Relaxed surfaces of Zr3Os3SiP2 (P-62m)

Miller indices refer to the conventional cell with roughly a = 6.4 Å, c = 3.9 Å. A slab's termination, or an adsorbate's site, needn't be the most stable one. Unless it was free, the lattice is the bulk crystal's, which may come from another functional.

A (11-21) slab (15 Os, 10 P, 5 Si and 15 Zr atoms), relaxed in PBEsol with the first 15 atoms held:
45
Lattice="7.4838 0 0 -0.7781 7.4432 0 0 0 26.1068" pbc="T T F"
Si 3.952 4.386 11.196
Os 5.618 6.236 11.214
P 2.964 0.521 12.429
P 0.21 3.002 12.429
Zr 5.537 1.364 12.615
Zr 0.781 5.649 12.615
Os 5.618 4.189 13.036
Os 3.582 6.023 13.036
Zr 2.783 3.089 13.288
Os 0.889 0.986 13.678
Si 5.928 6.579 13.661
P 4.94 2.714 14.893
P 2.186 5.195 14.893
Zr 3.535 0.399 15.079
Zr 0.029 3.558 15.079
P 5.912 3.791 7.54
P 3.156 6.274 7.54
Zr 4.62 1.426 7.835
Zr 0.938 4.743 7.835
Zr 5.769 6.404 8.339
Os 1.864 0.011 8.354
Os -0.183 1.855 8.354
Si 2.158 2.396 8.432
Os 3.774 4.189 8.73
P 5.773 0.848 10.052
P 0.243 5.83 10.052
Zr 6.256 3.525 10.199
Zr 2.855 6.588 10.199
Os 3.623 1.982 10.482
Os 1.594 3.809 10.482
Zr 0.881 0.978 10.765
Os 6.301 0.749 15.539
Os 0.09 6.345 15.539
Zr 4.781 5.307 15.748
Si 1.196 1.328 15.959
Os 2.891 3.21 16.139
Zr 5.219 2.335 17.564
Zr 1.779 5.434 17.564
Os 2.62 0.797 17.709
Os 0.521 2.688 17.709
P 6.724 4.671 17.76
P 3.946 7.173 17.76
Zr 6.567 7.289 18.014
Os 4.369 4.849 18.22
Si 2.731 3.031 18.658

A (20-21) slab (30 Os, 20 P, 10 Si and 30 Zr atoms), relaxed in PBEsol:
90
Lattice="6.4203 0 0 0 18.9802 0 0 0 26.2647" pbc="T T F"
Os 4.855 1.681 7.816
P 3.197 6.006 8.267
P 6.406 15.484 8.257
Zr 5.174 17.89 8.282
Si 6.369 3.51 8.388
Zr 1.977 8.408 8.366
Si 3.162 12.883 8.473
Zr 2.719 3.319 8.707
P 3.104 0.547 8.819
Os 0.757 1.065 8.812
Os 0.86 5.793 8.825
Zr 5.87 12.855 8.75
Os 4.074 15.212 8.814
P 6.363 10.084 8.913
Os 3.962 10.571 8.888
Zr 5.07 7.743 9.011
Zr 1.871 17.193 8.985
Os 1.598 14.206 9.737
Os 4.805 4.796 9.772
Zr 5.062 1.789 10.47
Zr 1.857 11.27 10.452
P 0.018 18.397 10.519
P 3.221 8.912 10.562
Os 0.776 3.784 10.795
Os 4.005 13.273 10.83
Os 4.014 18.061 10.804
Zr 2.686 6.247 10.903
Os 0.803 8.603 10.856
Si 3.174 15.685 10.939
Zr 5.899 15.735 10.885
Si 6.378 6.221 10.959
Zr 1.9 1.214 11.228
P 3.198 3.588 11.279
Zr 5.103 10.692 11.278
P 0.005 13.084 11.305
Os 4.843 7.822 12.001
Os 1.631 17.288 11.958
P 0.014 2.487 12.734
P 3.213 11.974 12.747
Zr 5.034 4.824 12.791
Zr 1.834 14.322 12.795
Os 0.803 7.004 13.101
Zr 2.712 9.348 13.15
Os 4.021 16.499 13.087
Si 3.238 18.836 13.094
Zr 5.922 18.839 13.115
Os 4.014 2.204 13.164
Si 0.028 9.351 13.171
Os 0.811 11.689 13.178
Zr 1.824 4.384 13.473
P 3.224 6.72 13.531
Zr 5.044 13.866 13.469
P 0.002 16.214 13.518
Os 1.633 1.385 14.263
Os 4.841 10.9 14.306
P 6.408 5.619 14.986
Zr 5.11 7.994 15.037
P 3.215 15.104 14.96
Zr 1.893 17.496 14.987
Si 3.168 2.986 15.306
Si 6.384 12.502 15.325
Os 4.013 0.604 15.408
Zr 5.896 2.961 15.362
Zr 2.689 12.452 15.38
Os 0.795 14.915 15.435
Os 3.986 5.424 15.469
Os 0.803 10.127 15.46
P 0.011 0.295 15.702
P 3.228 9.79 15.745
Zr 1.852 7.418 15.795
Zr 5.067 16.918 15.813
Os 1.595 4.412 16.493
Os 4.808 13.981 16.528
Zr 1.86 1.464 17.253
Zr 5.081 10.994 17.28
Os 4.07 3.415 17.44
P 6.315 8.661 17.446
Os 0.752 17.616 17.377
P 3.153 18.103 17.352
Os 3.967 8.142 17.452
Os 0.864 12.976 17.451
Zr 2.66 15.333 17.515
Zr 5.93 5.889 17.558
Si 6.372 15.304 17.792
Zr 5.187 0.8 17.899
Si 3.159 5.697 17.877
P 6.407 3.201 17.998
Zr 1.964 10.298 17.983
P 3.195 12.704 18.008
Os 1.645 7.526 18.449

A (10-11) slab (24 Os, 16 P, 8 Si and 24 Zr atoms), relaxed in PBEsol with the first 24 atoms held:
72
Lattice="7.4838 0 0 1.9758 11.5993 0 0 0 27.6507" pbc="T T F"
Zr 7.122 1.336 12.005
Zr 4.368 7.136 12.005
Os 2.285 2.837 12.244
Os 7.015 8.636 12.244
Zr 5.12 3.94 12.483
Zr 2.367 9.739 12.483
Os 2.285 0.209 13.023
Os 7.015 6.009 13.023
P 7.694 3.653 13.298
P 4.94 9.453 13.298
Si 3.952 1.876 13.825
Zr 2.367 5.215 13.825
Si 8.681 7.676 13.825
Zr 7.096 11.014 13.825
P 0.21 0.1 14.352
P 4.94 5.899 14.352
Os 6.297 2.114 14.627
Os 3.543 7.914 14.627
Zr 1.614 2.275 15.168
Zr 6.344 8.074 15.168
Os 4.261 3.775 15.407
Os 8.991 9.575 15.407
Zr 7.096 4.878 15.646
Zr 4.342 10.678 15.646
Si 0.541 0.295 7.534
Zr 3.41 9.346 7.748
P 5.928 9.886 8.044
P 1.076 4.119 8.201
Os 2.671 0.254 8.643
Os 7.166 6.059 8.616
Zr 5.439 0.39 8.842
Zr 2.582 6.165 8.919
Os 5.073 7.696 9.104
Os 0.413 1.966 9.197
Zr 3.194 3.014 9.346
Zr 7.895 8.711 9.295
Os 2.271 10.809 9.808
Os 5.014 5.128 9.881
P 5.773 2.79 10.02
P 2.959 8.497 10.167
Si 1.93 0.945 10.742
Zr 7.874 4.345 10.717
Zr 5.134 10.056 10.659
Si 6.716 6.787 10.762
P 2.98 4.944 11.226
P 7.711 10.739 11.187
Os 4.321 1.155 11.354
Os 1.598 6.981 11.495
Os 4.252 1.117 16.259
Os 1.537 6.942 16.266
P 2.191 4.569 16.443
P 6.908 10.351 16.448
Si 5.893 2.877 16.847
Zr 7.055 0.38 16.925
Si 3.196 8.661 16.926
Zr 4.343 6.137 17.001
P 6.918 6.825 17.49
P 2.099 1.033 17.675
Os 0.743 3.07 17.755
Os 5.558 8.829 17.846
Zr 3.55 3.147 18.283
Zr 8.328 8.967 18.343
Os 6.166 4.661 18.535
Os 3.363 10.478 18.482
Zr 1.405 5.568 18.777
Zr 6.207 11.398 18.788
Os 6.052 1.974 18.925
Os 3.271 7.652 19.047
P 8.758 11.317 19.467
P 3.953 5.377 19.607
Zr 5.953 6.994 19.897
Si 4.617 9.344 20.122

A (21-31) slab (18 Os, 12 P, 6 Si and 18 Zr atoms), relaxed in PBEsol with the first 20 atoms held:
54
Lattice="7.4838 0 0 1.1977 9.9465 0 0 0 25.507" pbc="T T F"
Zr 7.513 9.208 10.631
Zr 6.289 4.31 11.188
Os 1.606 4.777 11.503
Os 5.618 7.267 11.529
P 5.718 1.699 11.664
Os 3.642 3 11.958
Si 3.952 5.471 11.971
Zr 3.561 0.159 12.25
P 2.186 9.242 12.278
Zr 0.807 1.997 12.475
Zr 8.265 7.045 13.032
Os 3.582 7.512 13.347
Os 6.396 0.056 13.374
P 7.694 4.435 13.508
Os 5.618 5.735 13.802
Si 5.928 8.206 13.815
P 2.964 2.031 14.122
Zr 5.537 2.894 14.094
Zr 2.783 4.732 14.319
Zr 2.757 9.78 14.876
Zr 3.612 8.995 7.681
Os 1.951 1.744 7.965
P 3.039 6.35 8.004
Si 7.434 0.282 8.066
Os 6.33 9.248 8.074
Os 0.995 7.714 8.49
P 5.805 3.91 8.623
Zr 0.896 4.791 8.653
Zr 5.647 6.608 8.731
Zr 4.358 1.592 9.3
Os 3.629 4.522 9.597
Os 7.158 2.114 9.674
P 4.926 8.924 9.917
Os 1.592 0.19 10.103
Si 1.995 2.728 10.135
P 7.695 6.525 10.479
Zr 2.801 7.329 10.48
Os 4.324 0.273 15.231
Os 0.949 2.847 15.208
P 2.158 7.132 15.305
Si 6.707 0.992 15.522
Os 7.637 8.471 15.659
Zr 7.425 5.551 16.038
P 4.833 4.7 16.13
Zr 4.723 7.398 16.246
Zr 3.342 2.451 16.75
Os 6.145 2.836 16.866
Os 2.535 5.245 16.87
Os 0.718 0.951 17.322
P 4.055 9.808 17.313
Si 0.9 3.423 17.634
Zr 1.952 8.019 17.706
Zr 5.49 0.12 17.824
P 6.895 7.48 17.786
